Relaxed structures from a DFT study of an O vacancy holding one H in amorphous InGaZnO4 (cooled at 3 K/ps)

They can include metastable forms and reference structures, such as a clean host or a free molecule. Learned potentials proposed many of the starting structures, and made any amorphous part.

A periodic cell (24 Ga, 1 H, 24 In, 95 O and 24 Zn atoms, charge +1), relaxed in r2SCAN:
168
Lattice="12.854 0 0 0 12.854 0 0 0 12.854" pbc="T T T"
In 3.414 4.094 0.073
O 0.336 7.893 0.187
O 12.646 2.513 0.476
In 6.169 11.726 0.523
O 10.69 9.769 0.587
O 2.06 12.764 0.664
O 5.108 2.991 0.814
Ga 11.926 4.177 0.805
O 9.951 12.791 0.834
Ga 1.798 9.044 0.949
In 11.633 11.562 0.899
Zn 1.468 6.313 0.987
O 7.955 10.691 1.039
O 10.318 6.997 1.143
Ga 11.646 8.342 1.138
In 3.722 1.117 1.23
Zn 9.668 1.813 1.316
O 7.843 2.669 1.273
O 7.499 6.614 1.339
O 0.453 10.294 1.298
O 2.496 2.791 1.376
In 5.441 6.051 1.443
Zn 8.526 4.562 1.478
O 10.394 3.705 1.706
O 0.185 5.215 1.842
O 5.159 8.062 1.799
In 7.185 8.772 1.763
O 3.011 10.245 1.763
O 5.591 0.414 2.003
O 3.326 5.567 1.989
H 2.021 7.77 2.062
In 0.832 1.943 2.188
O 12.645 0.065 2.343
O 5.864 10.536 2.52
In 1.572 11.624 2.485
In 6.17 2.587 2.612
Ga 4.4 9.507 2.638
Zn 8.979 10.943 2.669
O 5.963 4.741 2.996
O 11.809 8.335 3.036
O 2.398 0.586 3.091
O 8.756 8.942 3.146
O 10.24 1.418 3.313
Zn 3.083 7.041 3.346
O 8.803 5.223 3.393
In 10.125 6.981 3.358
O 10.809 11.206 3.404
Zn 6.087 12.172 3.583
Ga 11.446 0.084 3.737
Zn 3.815 4.372 3.708
O 4.349 2.538 3.765
O 12.817 2.97 3.841
In 10.641 3.658 3.836
In 0.486 5.301 3.901
O 7.973 12.087 3.994
Ga 7.139 5.635 4.12
Ga 11.787 9.783 4.141
O 3.68 8.839 4.21
O 11.389 5.524 4.3
O 0.714 10.524 4.277
Ga 3.566 1.048 4.412
O 6.942 2.034 4.433
O 6.718 7.421 4.489
In 8.737 1.247 4.737
O 1.531 7.112 4.739
O 4.502 12.325 4.728
O 4.093 6.055 4.78
O 2.067 4.387 4.932
Zn 8.247 8.489 4.996
Zn 1.875 9.069 5.027
O 9.937 7.66 5.35
O 12.183 0.289 5.415
Zn 1.119 2.688 5.457
O 9.931 2.897 5.62
In 4.988 7.844 5.651
Zn 8.356 11.409 5.731
O 6.948 4.859 5.764
O 2.454 1.312 5.851
Zn 6.44 2.996 5.98
Ga 2.563 5.978 5.975
O 11.63 10.011 6.032
Ga 4.046 11.252 6.137
In 0.326 11.514 6.268
O 9.145 0.109 6.378
O 5.292 9.924 6.355
Zn 11.299 1.641 6.501
O 2.32 10.536 6.47
O 8.47 9.739 6.552
Zn 10.424 6.631 6.829
O 4.996 2.558 7.112
O 3.512 7.218 7.112
O 0.132 2.642 7.181
Ga 3.567 1.513 7.318
Ga 6.992 5.777 7.324
Ga 10.281 9.669 7.305
O 1.36 5.591 7.372
O 6.299 7.558 7.425
O 11.287 5.062 7.464
O 7.678 2.714 7.639
O 3.977 12.51 7.553
In 9.534 3.866 7.651
In 6.725 9.666 7.845
Ga 0.053 4.401 7.889
O 8.712 5.859 7.88
Zn 8.541 0.931 7.976
O 10.344 1.961 8.095
O 10.288 8.091 8.255
O 6.938 11.771 8.313
O 0.639 12.083 8.307
O 10.258 11.106 8.445
O 5.761 5.026 8.466
O 2.595 2.338 8.602
Zn 1.767 7.055 8.58
In 2.348 10.842 8.746
In 6.033 2.974 8.934
In 4.789 6.845 8.861
Ga 5.297 12.284 8.929
In 0.765 1.426 8.953
O 1.922 8.866 9.12
Zn 8.631 7.296 9.362
O 4.329 10.833 9.537
Zn 8.566 11.405 9.495
O 5.113 1.114 9.594
Zn 2.687 4.077 9.566
O 0.613 4.016 9.665
O 3.095 5.98 9.734
O 7.666 9.391 9.668
O 9.867 3.812 9.831
O 8.784 0.648 9.885
Zn 11.295 7.913 9.929
O 11.9 1.004 10.035
Ga 10.175 1.961 9.967
In 11.583 11.581 10.017
O 0.186 6.909 10.102
O 6.945 6.857 10.321
O 12.058 9.616 10.449
O 2.047 0.582 10.547
O 4.764 8.261 10.46
Ga 3.704 1.373 10.804
O 6.689 3.381 10.839
O 9.897 6.876 10.902
Ga 0.406 5.314 10.992
Ga 6.585 8.622 11.038
In 0.974 8.756 11.006
O 3.546 3.17 11.057
Ga 10.025 5.006 11.144
O 2.184 10.7 11.084
Ga 3.96 9.849 11.189
O 9.676 11.398 11.173
Zn 6.655 5.226 11.269
Zn 3.522 6.783 11.52
Ga 9.134 0.176 11.931
O 10.093 1.814 11.885
Ga 1.572 12.247 11.882
O 12.551 12.225 11.94
Zn 12.028 1.33 12.023
O 11.718 4.884 11.961
O 5.575 10.139 12.074
O 4.626 0.609 12.237
O 1.875 5.45 12.153
O 2.796 8.51 12.238
O 7.352 0.221 12.297
O 4.912 5.634 12.326
In 6.476 2.066 12.383
O 8.607 5.102 12.359
O 7.93 8.495 12.389
Zn 9.107 10.061 12.428
Ga 8.867 6.928 12.803

A periodic cell (24 Ga, 1 H, 24 In, 95 O and 24 Zn atoms, charge +1), relaxed in HSE06:
168
Lattice="12.854 0 0 0 12.854 0 0 0 12.854" pbc="T T T"
In 3.415 4.087 0.079
O 0.322 7.91 0.191
O 12.639 2.496 0.493
In 6.182 11.721 0.509
O 10.7 9.791 0.588
O 2.104 12.713 0.653
O 5.109 2.992 0.821
Ga 11.93 4.16 0.814
O 9.971 12.804 0.814
Ga 1.782 9.044 0.942
In 11.64 11.573 0.903
Zn 1.45 6.318 0.982
O 10.303 7.023 1.15
Ga 11.633 8.356 1.142
O 7.949 10.693 1.051
In 3.726 1.105 1.209
Zn 9.659 1.805 1.338
O 7.836 2.666 1.281
O 2.49 2.755 1.334
O 7.482 6.628 1.324
O 0.45 10.305 1.298
Zn 8.535 4.554 1.487
In 5.439 6.048 1.454
O 10.403 3.694 1.726
O 0.201 5.189 1.845
O 5.167 8.053 1.807
In 7.181 8.77 1.754
O 2.982 10.209 1.803
O 5.586 0.408 1.976
O 3.341 5.55 2.007
H 2.014 7.749 2.045
In 0.839 1.944 2.194
O 12.653 0.064 2.346
O 5.845 10.532 2.488
In 1.574 11.624 2.474
In 6.165 2.592 2.612
Ga 4.399 9.492 2.636
Zn 8.963 10.931 2.699
O 5.978 4.745 2.996
O 11.789 8.348 3.037
O 2.393 0.582 3.08
O 8.727 8.943 3.146
O 10.238 1.402 3.326
O 8.8 5.244 3.388
Zn 3.098 7.023 3.355
In 10.13 6.974 3.358
O 10.807 11.21 3.41
Zn 6.075 12.16 3.555
Ga 11.455 0.08 3.739
Zn 3.824 4.368 3.72
O 4.353 2.529 3.755
O 12.825 2.954 3.841
In 10.663 3.648 3.842
In 0.492 5.305 3.893
O 7.952 12.087 4.01
Ga 7.143 5.638 4.129
Ga 11.788 9.793 4.141
O 3.697 8.821 4.212
O 11.401 5.514 4.265
O 0.713 10.524 4.278
Ga 3.567 1.038 4.395
O 6.963 2.069 4.425
O 6.713 7.413 4.517
In 8.733 1.249 4.731
O 1.532 7.108 4.726
O 4.495 12.314 4.708
O 4.093 6.043 4.805
O 2.054 4.399 4.926
Zn 8.25 8.481 4.997
Zn 1.89 9.072 5.008
O 9.93 7.637 5.337
O 12.174 0.272 5.422
Zn 1.134 2.697 5.465
O 9.934 2.897 5.609
In 4.986 7.833 5.661
O 2.486 1.338 5.841
O 6.95 4.873 5.775
Zn 8.331 11.43 5.757
Zn 6.45 3.01 5.987
Ga 2.553 5.984 5.974
O 11.633 10.015 6.032
Ga 4.061 11.25 6.13
In 0.332 11.507 6.254
O 9.113 0.136 6.379
O 5.298 9.916 6.361
Zn 11.306 1.659 6.493
O 2.335 10.541 6.458
O 8.479 9.747 6.551
Zn 10.42 6.642 6.844
O 5.008 2.578 7.128
O 3.511 7.215 7.113
O 0.141 2.639 7.189
Ga 3.586 1.523 7.316
Ga 6.99 5.778 7.338
Ga 10.287 9.678 7.309
O 11.288 5.054 7.449
O 1.349 5.592 7.364
O 6.287 7.552 7.438
O 4.014 12.526 7.518
O 7.685 2.749 7.66
In 9.542 3.88 7.668
In 6.734 9.65 7.837
Ga 0.05 4.397 7.893
O 8.709 5.863 7.891
Zn 8.551 0.974 7.976
O 10.351 1.984 8.092
O 10.306 8.102 8.25
O 6.925 11.742 8.325
O 0.692 12.088 8.262
O 5.766 5.036 8.488
O 10.267 11.106 8.457
O 2.588 2.319 8.601
Zn 1.757 7.042 8.59
In 2.342 10.814 8.72
In 0.779 1.378 8.931
In 6.037 2.983 8.942
In 4.774 6.842 8.855
Ga 5.287 12.283 8.915
O 1.893 8.864 9.107
Zn 8.624 7.29 9.381
O 4.299 10.846 9.518
Zn 8.561 11.416 9.484
O 5.102 1.115 9.574
Zn 2.666 4.069 9.579
O 0.61 4.048 9.667
O 3.095 5.983 9.735
O 7.659 9.365 9.653
O 9.887 3.816 9.841
O 8.798 0.65 9.874
Zn 11.294 7.92 9.932
O 11.912 0.976 10.011
Ga 10.192 1.96 9.958
O 0.186 6.922 10.125
In 11.547 11.575 10.055
O 6.945 6.851 10.354
O 4.764 8.264 10.447
O 12.062 9.626 10.452
O 2.042 0.595 10.562
Ga 3.701 1.385 10.791
O 6.665 3.37 10.852
O 9.901 6.871 10.902
Ga 0.405 5.326 11.006
Ga 6.584 8.617 11.032
In 0.972 8.768 10.998
O 3.538 3.176 11.061
O 2.181 10.697 11.066
Ga 10.033 5.006 11.158
Ga 3.956 9.852 11.168
O 9.653 11.404 11.175
Zn 6.634 5.219 11.283
Zn 3.518 6.781 11.522
Ga 9.135 0.19 11.926
O 10.109 1.809 11.861
Ga 1.577 12.239 11.873
O 12.556 12.227 11.947
Zn 12.033 1.328 12.015
O 11.724 4.88 11.977
O 5.565 10.155 12.054
O 4.633 0.638 12.219
O 1.876 5.448 12.161
O 2.779 8.517 12.227
O 7.356 0.233 12.304
In 6.461 2.062 12.394
O 8.623 5.106 12.373
O 4.897 5.632 12.35
O 7.928 8.504 12.387
Zn 9.107 10.07 12.449
Ga 8.855 6.931 12.807

A periodic cell (24 Ga, 24 In, 96 O and 24 Zn atoms), relaxed in r2SCAN:
168
Lattice="12.854 0 0 0 12.854 0 0 0 12.854" pbc="T T T"
In 3.437 4.027 0.001
O 0.267 7.844 0.106
O 12.63 2.455 0.44
In 6.148 11.736 0.458
O 10.62 9.757 0.64
O 2.051 12.659 0.635
O 5.124 2.945 0.75
Ga 11.916 4.119 0.788
O 9.955 12.77 0.774
Zn 1.47 6.111 0.938
In 11.628 11.527 0.876
Ga 1.706 8.883 1.022
O 7.921 10.699 1.024
O 10.285 7.007 1.128
Ga 11.632 8.336 1.11
In 3.71 1.028 1.18
O 7.836 2.615 1.274
O 2.486 2.687 1.263
In 5.493 5.975 1.319
O 7.431 6.767 1.284
O 0.368 10.182 1.338
Zn 9.656 1.751 1.35
Zn 8.574 4.476 1.496
O 10.406 3.637 1.728
O 2.937 10.143 1.737
O 3.431 5.365 1.795
In 7.106 8.811 1.768
O 0.158 5.088 1.875
O 5.582 0.387 1.971
O 4.98 7.927 2
In 0.84 1.87 2.132
O 1.742 7.508 2.332
O 12.64 12.845 2.3
O 5.819 10.499 2.466
In 1.539 11.545 2.464
In 6.114 2.61 2.594
Zn 8.99 10.932 2.644
Ga 4.327 9.536 2.69
O 6 4.74 2.913
O 2.422 0.507 3.035
Zn 3.442 7.034 3.076
O 11.819 8.24 3.058
O 8.704 8.943 3.141
O 10.221 1.343 3.284
O 8.726 5.276 3.318
In 10.004 6.978 3.321
O 10.813 11.171 3.394
Zn 6.085 12.16 3.547
Zn 3.482 4.341 3.559
Ga 11.482 0.074 3.733
O 4.271 2.59 3.715
In 0.391 6.233 3.691
In 10.92 3.616 3.816
O 12.751 2.531 3.861
O 7.959 12.077 3.951
Ga 7.082 5.655 4.082
Ga 11.798 9.757 4.125
O 11.392 5.573 4.208
O 3.697 9.033 4.338
O 0.694 10.538 4.285
Ga 3.542 1.058 4.359
O 6.885 2.006 4.408
O 6.663 7.435 4.492
In 8.729 1.305 4.696
O 1.776 4.646 4.668
O 3.953 6.113 4.681
O 4.501 12.344 4.7
Zn 8.195 8.493 4.995
Zn 1.892 9.13 5.085
O 1.251 7.355 5.24
Zn 1.114 2.887 5.346
O 9.881 7.648 5.327
O 12.091 0.181 5.461
O 9.982 2.927 5.55
O 6.869 4.877 5.724
In 4.932 7.854 5.653
Zn 8.354 11.43 5.694
O 2.455 1.465 5.775
Zn 6.404 3.007 5.941
Ga 2.441 6.032 5.905
O 11.613 9.945 6.02
Ga 4.04 11.262 6.108
O 9.094 0.148 6.332
In 0.268 11.463 6.305
O 5.274 9.94 6.394
Zn 11.326 1.648 6.456
O 8.455 9.756 6.523
O 2.304 10.605 6.512
Zn 10.437 6.62 6.775
O 0.15 2.63 7.115
O 4.979 2.603 7.107
O 3.523 7.169 7.105
Ga 3.549 1.544 7.255
Ga 6.982 5.775 7.292
Ga 10.254 9.639 7.276
O 11.314 5.073 7.44
O 1.514 5.405 7.436
O 6.298 7.555 7.407
O 3.993 12.556 7.497
O 7.679 2.727 7.582
In 9.549 3.867 7.599
O 8.715 5.839 7.811
In 6.723 9.671 7.83
Zn 8.527 0.942 7.942
Ga 0.062 4.362 7.855
O 10.354 1.974 8.053
O 10.263 8.064 8.234
O 6.936 11.785 8.281
O 10.254 11.089 8.402
O 0.582 12.024 8.356
O 5.806 5.027 8.498
Zn 1.783 6.997 8.547
O 2.594 2.292 8.595
In 4.785 6.834 8.84
In 2.326 10.791 8.75
In 0.751 1.427 8.939
In 6.045 2.956 8.911
Ga 5.284 12.282 8.88
O 1.91 8.805 9.113
Zn 8.649 7.256 9.319
Zn 2.676 4.063 9.502
O 4.302 10.856 9.535
Zn 8.566 11.41 9.459
O 5.149 1.1 9.583
O 0.58 3.93 9.642
O 7.655 9.43 9.646
O 3.11 5.956 9.73
O 8.787 0.648 9.838
O 9.837 3.818 9.802
Ga 10.173 1.967 9.925
Zn 11.291 7.865 9.901
O 11.886 0.988 10.004
O 0.167 6.838 10.05
In 11.604 11.541 9.962
O 6.973 6.869 10.276
O 4.77 8.263 10.43
O 12.05 9.568 10.42
O 2.047 0.546 10.528
Ga 3.713 1.333 10.76
O 6.751 3.36 10.803
O 9.884 6.839 10.883
O 3.589 3.139 10.979
Ga 0.361 5.244 10.951
Ga 6.592 8.625 10.996
In 0.956 8.684 11.008
O 2.166 10.634 11.066
O 9.688 11.392 11.133
Ga 9.985 4.974 11.156
Zn 6.639 5.215 11.154
Ga 3.934 9.811 11.192
Zn 3.489 6.75 11.505
O 10.08 1.819 11.839
Ga 1.563 12.196 11.842
Ga 9.146 0.174 11.881
O 11.685 4.827 11.945
O 12.543 12.176 11.903
Zn 12.003 1.286 11.988
O 1.846 5.351 12.081
O 5.542 10.097 12.093
O 7.358 0.203 12.234
O 4.621 0.535 12.197
O 4.941 5.613 12.21
O 2.771 8.434 12.263
O 7.943 8.525 12.319
In 6.518 2.057 12.355
O 8.592 5.104 12.41
Zn 9.089 10.087 12.407
Ga 8.839 6.951 12.786

A periodic cell (24 Ga, 1 H, 24 In, 95 O and 24 Zn atoms, charge -1), relaxed in r2SCAN:
168
Lattice="12.854 0 0 0 12.854 0 0 0 12.854" pbc="T T T"
In 3.402 4.089 0.026
Ga 8.812 6.96 0.032
O 0.358 7.783 0.266
O 12.637 2.375 0.435
In 6.098 11.62 0.595
O 1.865 0.107 0.668
O 5.034 2.914 0.763
Ga 11.871 4.014 0.779
O 10.717 9.769 0.767
In 11.762 11.505 0.82
Zn 1.252 6.133 0.974
O 7.903 10.544 1.037
O 9.904 12.615 0.951
Ga 2.07 8.948 1.133
In 3.688 1.084 1.213
O 10.314 7.003 1.154
Ga 11.698 8.301 1.198
O 0.61 10.221 1.223
O 7.779 2.582 1.264
O 7.376 6.916 1.282
Zn 9.59 1.691 1.369
In 5.392 6.181 1.395
Zn 8.53 4.428 1.505
O 2.502 2.871 1.56
O 3.24 10.595 1.577
O 10.352 3.556 1.719
O 3.306 5.522 1.763
O 0.088 4.926 1.9
O 5.545 0.402 1.986
In 0.825 1.768 2.111
O 5.048 8.102 2.148
In 7.138 8.84 2.144
Zn 9.042 11.361 2.37
O 12.588 12.725 2.393
In 1.594 11.537 2.53
In 6.069 2.664 2.598
H 1.273 6.896 2.728
O 5.889 10.563 2.671
O 6.006 4.802 2.812
Zn 2.981 7.289 2.805
Ga 4.289 9.691 2.76
O 2.433 0.517 3.086
O 11.811 8.278 3.118
Zn 3.093 4.122 3.2
O 10.22 1.343 3.338
O 8.702 5.303 3.279
O 8.846 8.884 3.29
In 10.027 6.972 3.372
Zn 6.118 12.276 3.639
Ga 11.464 0.063 3.836
O 4.265 2.658 3.781
In 10.901 3.501 3.809
O 10.595 11.204 3.789
O 8.021 12.225 3.841
O 12.784 2.511 3.855
In 0.339 5.969 3.905
Ga 7.057 5.678 4.033
Ga 11.725 9.739 4.228
O 11.303 5.455 4.304
O 0.627 10.535 4.29
Ga 3.562 1.103 4.405
O 6.88 2.065 4.392
O 3.689 6.639 4.488
O 6.678 7.474 4.475
O 3.624 9.649 4.504
O 1.847 4.587 4.747
In 8.686 1.319 4.775
O 4.578 12.467 4.81
Zn 8.257 8.415 5.112
Zn 1.812 9.085 5.099
Zn 8.991 11.319 5.273
Zn 1.09 2.798 5.402
O 1.105 7.368 5.417
O 9.957 7.594 5.414
O 12.181 0.213 5.518
O 9.979 2.901 5.6
In 4.9 7.968 5.601
O 6.784 4.886 5.66
O 2.434 1.425 5.813
Zn 6.306 3.018 5.925
Ga 2.46 6.12 5.899
Ga 3.958 11.14 5.95
O 11.634 9.923 6.124
O 9.252 0.069 6.29
In 0.27 11.45 6.366
Zn 11.247 1.551 6.54
O 8.566 9.836 6.459
O 5.259 9.928 6.461
O 2.22 10.579 6.581
Zn 10.472 6.544 6.845
O 4.944 2.555 7.123
O 3.6 7.131 7.11
O 0.109 2.61 7.159
Ga 6.982 5.786 7.221
Ga 3.536 1.462 7.293
O 6.369 7.578 7.347
Ga 10.261 9.602 7.354
O 7.654 2.6 7.544
O 1.536 5.417 7.456
O 3.92 12.464 7.496
In 9.517 3.775 7.647
O 11.298 5.01 7.574
In 6.831 9.768 7.728
O 8.708 5.75 7.779
Zn 8.447 0.735 7.919
Ga 0.092 4.358 7.878
O 10.259 1.872 8.111
O 10.253 8.021 8.287
O 6.961 11.886 8.265
O 5.825 4.993 8.421
O 0.544 12.011 8.436
O 10.257 11.047 8.488
O 2.595 2.272 8.622
Zn 1.841 7.015 8.585
In 4.888 6.839 8.841
In 2.355 10.812 8.772
Ga 5.267 12.278 8.834
In 6.068 2.936 8.898
In 0.727 1.436 8.967
O 1.929 8.824 9.187
Zn 8.668 7.128 9.327
Zn 2.691 4.08 9.484
O 5.113 1.097 9.572
O 7.624 9.502 9.596
O 4.317 10.881 9.579
Zn 8.569 11.338 9.559
O 0.603 3.917 9.662
O 3.184 5.957 9.734
O 8.714 0.554 9.908
O 9.702 3.699 9.885
Zn 11.332 7.819 9.931
O 11.843 0.998 10.021
Ga 10.079 1.864 9.98
In 11.647 11.494 9.983
O 0.222 6.839 10.115
O 6.947 6.826 10.223
O 4.819 8.273 10.416
O 2.009 0.565 10.54
O 12.053 9.521 10.536
Ga 3.668 1.369 10.731
O 6.657 3.337 10.844
O 9.949 6.721 10.794
O 3.498 3.161 11.028
Ga 0.359 5.22 10.975
Ga 6.643 8.631 10.966
In 0.993 8.697 11.108
O 2.2 10.683 11.132
Ga 9.96 4.921 11.173
Zn 6.643 5.207 11.236
Ga 3.985 9.829 11.189
O 9.743 11.345 11.233
Zn 3.532 6.772 11.487
Zn 12.022 1.273 11.946
O 10.05 1.671 11.949
O 11.669 4.725 11.934
Ga 1.604 12.235 11.897
O 12.569 12.171 11.875
Ga 9.085 0.067 11.958
O 1.813 5.366 12.127
O 8.139 8.459 12.077
O 5.593 10.077 12.095
O 4.536 0.578 12.197
O 2.849 8.47 12.225
O 4.949 5.646 12.286
O 7.316 0.124 12.377
In 6.422 1.973 12.363
O 8.562 5.127 12.447
Zn 9.178 9.983 12.484

A periodic cell (24 Ga, 1 H, 24 In, 95 O and 24 Zn atoms, charge -1), relaxed in HSE06:
168
Lattice="12.854 0 0 0 12.854 0 0 0 12.854" pbc="T T T"
In 3.401 4.087 0.038
Ga 8.797 6.97 0.041
O 0.339 7.795 0.263
O 12.628 2.35 0.452
In 6.117 11.614 0.581
O 1.883 0.093 0.665
O 5.038 2.916 0.773
Ga 11.884 3.997 0.787
O 10.728 9.789 0.766
In 11.772 11.512 0.819
O 9.912 12.617 0.944
Zn 1.232 6.145 0.967
O 7.9 10.537 1.037
Ga 2.069 8.947 1.136
In 3.693 1.081 1.203
O 7.34 6.953 1.246
O 10.299 7.029 1.157
Ga 11.689 8.315 1.203
O 0.61 10.228 1.222
O 7.776 2.585 1.27
Zn 9.591 1.689 1.375
In 5.38 6.189 1.409
O 2.506 2.849 1.547
Zn 8.548 4.423 1.509
O 3.223 10.574 1.609
O 10.365 3.548 1.734
O 3.307 5.51 1.775
O 0.11 4.904 1.893
O 5.539 0.384 1.954
In 0.836 1.755 2.109
In 7.13 8.844 2.148
O 5.049 8.096 2.177
Zn 9.042 11.376 2.361
O 12.59 12.719 2.393
In 1.59 11.535 2.525
In 6.072 2.683 2.599
O 5.885 10.556 2.649
H 1.227 6.92 2.737
O 6.004 4.814 2.815
Zn 2.976 7.264 2.822
Ga 4.291 9.685 2.774
O 2.426 0.506 3.082
O 11.788 8.3 3.116
Zn 3.098 4.108 3.203
O 10.228 1.333 3.344
O 8.682 5.345 3.257
O 8.822 8.868 3.292
In 10.03 6.975 3.371
Zn 6.112 12.268 3.612
Ga 11.471 0.056 3.839
O 4.269 2.631 3.757
In 10.927 3.483 3.812
O 10.595 11.207 3.795
O 8.015 12.232 3.833
O 12.798 2.497 3.85
In 0.352 5.942 3.905
Ga 7.05 5.687 4.041
Ga 11.726 9.75 4.229
O 11.312 5.442 4.254
O 0.626 10.539 4.293
Ga 3.563 1.085 4.393
O 6.903 2.095 4.382
O 3.687 6.633 4.513
O 6.664 7.468 4.51
O 3.634 9.631 4.516
O 1.846 4.583 4.748
In 8.69 1.321 4.76
O 4.572 12.447 4.79
Zn 8.259 8.405 5.115
Zn 1.812 9.085 5.093
Zn 8.982 11.33 5.271
Zn 1.101 2.79 5.407
O 1.106 7.361 5.403
O 9.948 7.565 5.406
O 12.174 0.198 5.525
O 9.985 2.897 5.587
In 4.893 7.961 5.617
O 6.796 4.892 5.668
O 2.465 1.441 5.809
Zn 6.324 3.024 5.933
Ga 2.453 6.125 5.908
Ga 3.966 11.138 5.955
O 11.634 9.93 6.124
O 9.222 0.083 6.28
In 0.27 11.444 6.365
Zn 11.252 1.566 6.534
O 8.569 9.838 6.459
O 5.256 9.918 6.472
O 2.22 10.593 6.582
Zn 10.465 6.547 6.862
O 4.956 2.567 7.132
O 3.6 7.129 7.121
O 0.118 2.602 7.171
Ga 6.978 5.787 7.23
Ga 3.554 1.472 7.295
O 6.363 7.573 7.364
Ga 10.263 9.608 7.356
O 11.299 4.991 7.549
O 1.522 5.42 7.451
O 3.945 12.478 7.469
O 7.658 2.618 7.564
In 9.522 3.776 7.657
In 6.833 9.771 7.72
O 8.704 5.739 7.785
Zn 8.45 0.753 7.917
Ga 0.09 4.352 7.885
O 10.259 1.882 8.107
O 10.262 8.028 8.28
O 6.948 11.876 8.274
O 5.827 4.997 8.432
O 0.556 12.005 8.426
O 10.264 11.045 8.494
O 2.588 2.26 8.62
Zn 1.843 7.008 8.599
In 4.886 6.838 8.843
In 2.342 10.791 8.766
Ga 5.256 12.28 8.826
In 6.07 2.942 8.903
In 0.739 1.402 8.956
O 1.914 8.826 9.19
Zn 8.673 7.101 9.337
Zn 2.675 4.078 9.503
O 5.094 1.104 9.553
O 7.61 9.505 9.581
O 4.287 10.893 9.565
Zn 8.565 11.337 9.554
O 0.602 3.943 9.667
O 3.192 5.96 9.736
O 8.725 0.554 9.901
O 9.72 3.696 9.897
Zn 11.341 7.825 9.925
O 11.854 0.989 10.004
Ga 10.088 1.861 9.974
In 11.636 11.491 9.994
O 0.23 6.85 10.133
O 6.947 6.818 10.234
O 4.83 8.279 10.409
O 12.063 9.53 10.529
O 2.002 0.58 10.552
Ga 3.662 1.384 10.723
O 9.971 6.704 10.77
O 6.634 3.329 10.854
O 3.482 3.168 11.042
Ga 0.361 5.232 10.986
Ga 6.652 8.627 10.951
In 0.992 8.709 11.111
O 2.199 10.687 11.128
Ga 9.973 4.92 11.184
Zn 6.623 5.202 11.249
Ga 3.983 9.829 11.175
O 9.736 11.351 11.23
Zn 3.526 6.769 11.494
Ga 9.085 0.073 11.948
Zn 12.024 1.271 11.935
O 10.06 1.662 11.935
O 11.68 4.718 11.947
Ga 1.606 12.235 11.893
O 12.569 12.171 11.875
O 8.164 8.458 12.041
O 1.819 5.367 12.133
O 5.586 10.096 12.081
O 4.538 0.613 12.186
O 2.839 8.479 12.212
O 4.937 5.647 12.31
O 7.321 0.138 12.381
In 6.409 1.971 12.374
O 8.58 5.14 12.455
Zn 9.184 9.985 12.489
